Relaxed surfaces of SmPt4B (P6/mmm)

Miller indices refer to the conventional cell with roughly a = 5.5 Å, c = 7.4 Å. A slab's termination, or an adsorbate's site, needn't be the most stable one. Unless it was free, the lattice is the bulk crystal's, which may come from another functional.

A (0001) slab (2 B, 8 Pt and 2 Sm atoms), relaxed in RPBE with the first 6 atoms held:
12
Lattice="5.5116 0 0 -2.7558 4.7732 0 0 0 20.8573" pbc="T T F"
Pt 2.756 1.591 6.466
Pt 0 3.182 6.466
Sm 0 0 6.705
Pt 2.756 0 8.813
Pt -1.378 2.387 8.813
Pt 1.378 2.387 8.813
B 2.756 1.591 10.357
B 0 3.182 10.357
Sm 0 0 10.58
Pt 2.756 0 11.884
Pt -1.378 2.387 11.884
Pt 1.378 2.387 11.884

A (0001) slab with CH3 added as an adsorbate (2 B, 1 C, 3 H, 8 Pt and 2 Sm atoms), relaxed in RPBE with the first 6 atoms held:
16
Lattice="5.5116 0 0 -2.7558 4.7732 0 0 0 20.8573" pbc="T T F"
Pt 2.756 0 6.512
Pt -1.378 2.387 6.512
Pt 1.378 2.387 6.512
Sm 0 0 8.012
B 2.756 1.591 8.012
B 0 3.182 8.012
Pt -1.375 2.389 9.618
Pt 1.376 2.389 9.618
Pt 0.001 4.771 9.618
Sm 0.002 0.004 11.68
Pt 2.759 1.597 11.925
Pt 0.001 3.184 12.122
C 0.022 3.217 14.201
H 0.837 2.586 14.584
H -0.931 2.838 14.597
H 0.171 4.243 14.566

A (0001) slab with CH3 added as an adsorbate (2 B, 1 C, 3 H, 8 Pt and 2 Sm atoms), relaxed in RPBE with the first 6 atoms held:
16
Lattice="5.5116 0 0 -2.7558 4.7732 0 0 0 20.8573" pbc="T T F"
Pt 2.756 1.591 6.466
Pt 0 3.182 6.466
Sm 0 0 6.705
Pt 2.756 0 8.813
Pt -1.378 2.387 8.813
Pt 1.378 2.387 8.813
B 2.783 1.574 10.323
B -0.027 3.197 10.322
Sm 0.001 0 10.531
Pt 2.757 0 11.846
Pt -1.375 2.385 11.846
Pt 1.381 2.389 11.885
C 1.394 2.383 14.017
H 1.237 1.351 14.358
H 2.37 2.74 14.366
H 0.6 3.028 14.406

A (0001) slab (2 B, 8 Pt and 2 Sm atoms), relaxed in RPBE with the first 6 atoms held:
12
Lattice="5.5116 0 0 -2.7558 4.7732 0 0 0 20.8573" pbc="T T F"
Pt 2.756 0 6.512
Pt -1.378 2.387 6.512
Pt 1.378 2.387 6.512
Sm 0 0 8.012
B 2.756 1.591 8.012
B 0 3.182 8.012
Pt 2.756 0 9.605
Pt -1.377 2.387 9.604
Pt 1.378 2.387 9.605
Sm 0.001 0.001 11.684
Pt 2.758 1.595 11.95
Pt 0 3.181 11.951
